Relaxed point defects in Ca2YTh3Sb6 (C2/c)

Each is one defect in a periodic cell, named by the atoms that it adds and removes. Nearby atoms may have rearranged, and its site needn't be the most stable one. Unless it was free, the lattice is the bulk crystal's, which may come from another functional.

One Ca vacancy (Ca11Sb36Th18Y6), relaxed in r2SCAN:
71
Lattice="-11.7263 -6.7745 -0.0043 -11.7263 6.7745 -0.0043 26.0526 0 -14.5804" pbc="T T T"
Th 16.292 -5.621 -14.574
Th 8.454 -1.139 -14.577
Th 16.275 3.374 -14.573
Th 12.38 -3.364 -14.542
Th 16.232 -1.145 -14.538
Th 12.407 1.122 -14.543
Sb 11.1 -5.651 -12.75
Sb 3.23 -1.099 -12.767
Sb 11.066 -1.092 -12.762
Sb 18.877 -1.098 -12.765
Sb 7.146 -3.425 -12.748
Sb 14.944 -3.407 -12.74
Sb 7.197 1.136 -12.749
Sb 15.005 1.112 -12.74
Sb 11.048 3.361 -12.75
Ca 9.793 -3.361 -10.939
Ca -1.959 -1.129 -10.938
Ca 5.859 -1.129 -10.945
Y 1.95 1.145 -10.942
Y 9.794 1.101 -10.939
Y 17.558 1.101 -10.935
Ca 5.833 3.413 -10.94
Ca 13.676 3.371 -10.937
Sb 4.579 -3.414 -9.13
Sb 0.67 -1.099 -9.116
Sb 8.476 -1.098 -9.11
Sb -3.296 1.136 -9.134
Sb 4.526 1.124 -9.129
Sb 12.348 1.112 -9.134
Sb 8.481 3.35 -9.131
Sb 0.683 3.368 -9.139
Sb 4.561 5.682 -9.117
Th 3.22 -5.653 -7.336
Th -0.649 -3.401 -7.306
Th -4.554 -1.139 -7.307
Th 3.272 -1.142 -7.293
Th 11.12 -1.145 -7.336
Th 7.143 1.145 -7.291
Th -0.666 1.153 -7.305
Th -4.562 3.385 -7.295
Th 3.246 3.41 -7.337
Sb -1.971 -5.689 -5.484
Sb -5.891 -3.356 -5.468
Sb 1.937 -3.359 -5.463
Sb -9.739 -1.13 -5.465
Sb -1.918 -1.13 -5.472
Sb 5.895 -1.13 -5.457
Sb -5.89 1.101 -5.484
Sb 1.942 1.101 -5.479
Sb -1.973 3.43 -5.468
Ca -3.256 -3.403 -3.654
Y -14.981 -1.116 -3.65
Y -7.171 -1.116 -3.653
Ca -11.076 1.128 -3.652
Ca -3.257 1.133 -3.654
Ca -7.169 -5.641 -3.644
Y 0.65 -1.115 -3.647
Ca -7.17 3.372 -3.644
Ca 0.65 3.376 -3.647
Sb -8.454 -3.345 -1.831
Sb -12.414 -1.13 -1.838
Sb -4.595 -1.13 -1.838
Sb -16.263 1.101 -1.819
Sb -8.455 1.086 -1.814
Sb -0.642 1.101 -1.815
Sb -12.363 3.416 -1.836
Sb -4.535 3.418 -1.831
Sb -8.508 5.645 -1.827
Th -5.864 -3.39 -0.003
Th -5.843 1.145 -0.004
Th -13.699 5.632 -0.006

One Y vacancy (Ca12Sb36Th18Y5), relaxed in r2SCAN:
71
Lattice="-11.7263 -6.7745 -0.0043 -11.7263 6.7745 -0.0043 26.0526 0 -14.5804" pbc="T T T"
Th 12.389 -3.416 -14.537
Th 4.543 1.139 -14.541
Th 12.371 5.66 -14.535
Sb 11.083 -5.645 -12.796
Sb 14.974 -3.399 -12.795
Sb 3.25 -1.119 -12.815
Sb 11.049 -1.087 -12.769
Sb 18.872 -1.102 -12.76
Sb 11.046 3.346 -12.751
Sb 7.142 -3.413 -12.749
Sb 7.204 1.131 -12.75
Sb 15.007 1.132 -12.75
Ca 9.804 -3.396 -10.941
Ca 1.95 -3.329 -10.942
Ca 13.676 -1.17 -10.937
Ca -1.919 -1.108 -10.943
Ca 5.82 -1.108 -10.94
Y 9.769 1.116 -10.931
Y 17.584 1.116 -10.944
Ca 5.822 3.378 -10.938
Sb 4.58 -3.429 -9.128
Sb 0.65 -1.119 -9.068
Sb 8.48 -1.102 -9.115
Sb -3.304 1.131 -9.134
Sb 4.543 1.13 -9.084
Sb 12.346 1.132 -9.125
Sb 0.652 3.376 -9.084
Sb 8.485 3.361 -9.13
Sb 4.577 5.687 -9.111
Th 3.228 -5.631 -7.288
Th -0.651 -3.382 -7.288
Th 7.167 -3.382 -7.292
Th -4.537 -1.145 -7.296
Th 3.256 -1.114 -7.344
Th -0.643 1.139 -7.342
Th 7.14 1.143 -7.291
Th 3.237 3.359 -7.342
Th -0.632 5.632 -7.289
Sb -1.978 -5.679 -5.46
Sb 1.945 -3.351 -5.458
Sb -5.891 -3.347 -5.471
Sb -9.728 -1.134 -5.467
Sb -1.926 -1.118 -5.459
Sb 5.893 -1.136 -5.465
Sb -5.88 1.097 -5.483
Sb 1.934 1.095 -5.47
Sb -1.982 3.412 -5.46
Y -14.989 -1.124 -3.652
Y -7.164 -1.124 -3.651
Ca -11.076 1.127 -3.652
Ca 4.56 1.13 -3.653
Ca -7.159 3.385 -3.652
Ca -3.267 -3.39 -3.647
Y 0.65 -1.119 -3.647
Ca -3.26 1.13 -3.642
Ca 0.65 3.377 -3.647
Sb -8.445 -3.362 -1.839
Sb -12.425 -1.134 -1.836
Sb -4.593 -1.136 -1.829
Sb -16.273 1.097 -1.82
Sb -8.448 1.096 -1.838
Sb -0.634 1.095 -1.824
Sb -12.371 3.423 -1.84
Sb -4.535 3.428 -1.827
Sb -8.5 5.657 -1.839
Th -5.867 -3.382 -0.002
Th -17.615 -1.145 -0.007
Th -9.794 -1.143 -0.009
Th -13.655 1.143 -0.01
Th -5.84 1.143 -0.004
Th -9.775 3.393 -0.011

One Th vacancy (Ca12Sb36Th17Y6), relaxed in r2SCAN:
71
Lattice="-11.7263 -6.7745 -0.0043 -11.7263 6.7745 -0.0043 26.0526 0 -14.5804" pbc="T T T"
Th 20.191 -3.382 -14.581
Sb 11.107 -5.645 -12.759
Sb 7.149 -3.409 -12.757
Sb 14.96 -3.421 -12.762
Sb 3.234 -1.095 -12.781
Sb 11.057 -1.098 -12.771
Sb 18.87 -1.1 -12.772
Sb 7.195 1.138 -12.757
Sb 15.009 1.129 -12.758
Sb 11.051 3.351 -12.751
Y 5.865 -5.647 -10.901
Ca 1.961 -3.374 -10.929
Ca 9.786 -3.374 -10.893
Ca 13.701 -1.167 -10.878
Ca -1.963 -1.119 -10.931
Ca 5.852 -1.112 -10.895
Y 9.762 1.104 -10.917
Y 1.971 1.155 -10.864
Ca 5.814 3.402 -10.88
Sb 4.571 -3.415 -9.098
Sb 0.657 -1.109 -9.119
Sb 8.496 -1.073 -9.074
Sb -3.289 1.128 -9.1
Sb 4.5 1.132 -9.105
Sb 12.334 1.135 -9.132
Sb 0.68 3.336 -9.105
Sb 8.492 3.351 -9.134
Sb 4.607 5.737 -9.143
Th -0.66 -3.397 -7.278
Th 7.169 -3.378 -7.309
Th -4.613 -1.173 -7.304
Th 3.267 -1.064 -7.289
Th -8.484 1.064 -7.302
Th -0.604 1.173 -7.288
Th 7.048 1.196 -7.292
Th -0.539 5.579 -7.295
Sb -1.987 -5.701 -5.513
Sb 1.938 -3.359 -5.489
Sb -5.897 -3.336 -5.487
Sb -9.717 -1.132 -5.487
Sb -1.929 -1.128 -5.491
Sb 5.901 -1.135 -5.452
Sb -5.875 1.109 -5.473
Sb -1.983 3.423 -5.454
Sb 1.902 1.037 -5.445
Ca -3.277 -3.4 -3.694
Y -7.188 -1.155 -3.728
Y -14.979 -1.104 -3.674
Y 0.644 -1.128 -3.687
Ca -11.07 1.112 -3.696
Ca -3.255 1.119 -3.661
Ca 4.534 1.167 -3.706
Ca -7.179 3.374 -3.663
Ca 0.695 3.373 -3.707
Sb -8.451 -3.354 -1.825
Sb -12.412 -1.138 -1.834
Sb -4.598 -1.13 -1.828
Sb -16.275 1.098 -1.821
Sb -8.451 1.095 -1.811
Sb -0.635 1.1 -1.811
Sb -12.366 3.409 -1.835
Sb -4.542 3.423 -1.836
Sb -8.5 5.646 -1.829
Th -13.682 -3.393 -0.007
Th -17.61 -1.136 -0.006
Th -9.792 -1.137 -0.003
Th -1.974 -1.14 -0.001
Th -21.478 1.137 -0.009
Th -13.66 1.136 -0.005
Th -5.843 1.14 -0.002
Th -9.772 3.387 -0.004

One Sb vacancy (Ca12Sb35Th18Y6), relaxed in r2SCAN:
71
Lattice="-11.7263 -6.7745 -0.0043 -11.7263 6.7745 -0.0043 26.0526 0 -14.5804" pbc="T T T"
Th 20.183 -3.382 -14.575
Th 8.434 -1.148 -14.58
Th 4.574 1.142 -14.574
Sb 7.118 -3.43 -12.751
Sb 3.234 -1.126 -12.772
Sb 11.076 -1.08 -12.773
Sb 18.847 -1.088 -12.766
Sb 11.074 3.337 -12.752
Sb 11.103 -5.644 -12.75
Sb 14.96 -3.392 -12.748
Sb 7.195 1.13 -12.747
Y 1.952 1.117 -10.952
Y 5.933 -5.659 -10.899
Ca 1.957 -3.383 -10.947
Ca 9.768 -3.369 -10.949
Ca 5.859 -1.133 -10.941
Ca 13.688 -1.116 -10.947
Y 9.77 1.117 -10.941
Ca 5.859 3.402 -10.94
Ca 9.77 5.639 -10.948
Sb 4.577 -3.438 -9.153
Sb 0.672 -1.106 -9.125
Sb 8.483 -1.098 -9.11
Sb -3.287 1.131 -9.135
Sb 4.522 1.131 -9.136
Sb 12.357 1.131 -9.146
Sb 0.674 3.365 -9.148
Sb 8.485 3.355 -9.13
Sb 4.574 5.693 -9.131
Th 3.237 -5.631 -7.29
Th -0.652 -3.382 -7.301
Th -4.535 -1.147 -7.286
Th 3.281 -1.143 -7.297
Th -0.666 1.143 -7.299
Th 7.137 1.144 -7.29
Th -4.559 3.392 -7.286
Th 3.254 3.385 -7.296
Th -0.628 5.626 -7.302
Sb -1.971 -5.677 -5.486
Sb -5.891 -3.358 -5.456
Sb 1.934 -3.354 -5.459
Sb -9.74 -1.131 -5.464
Sb -1.918 -1.129 -5.458
Sb 5.888 -1.127 -5.451
Sb -5.88 1.099 -5.475
Sb 1.942 1.097 -5.475
Sb -1.968 3.417 -5.458
Ca -3.262 -3.395 -3.656
Ca -11.077 1.13 -3.657
Y -3.262 5.651 -3.656
Ca -7.186 -5.646 -3.63
Y -7.171 -1.117 -3.646
Y 0.65 -1.113 -3.648
Ca -3.256 1.13 -3.647
Ca -7.171 3.374 -3.648
Ca 0.651 3.372 -3.648
Sb -8.474 -3.324 -1.809
Sb -12.41 -1.126 -1.843
Sb -4.601 -1.132 -1.838
Sb -16.267 1.098 -1.822
Sb -8.468 1.099 -1.811
Sb -0.631 1.098 -1.814
Sb -12.361 3.413 -1.842
Sb -4.548 3.42 -1.837
Sb -8.525 5.61 -1.809
Th -13.69 1.144 -0.056
Th -13.682 -3.387 -0.009
Th -9.813 -1.125 -0.005
Th -1.982 -1.145 -0.003
Th -5.844 1.142 -0.001
Th -9.791 3.367 -0.004
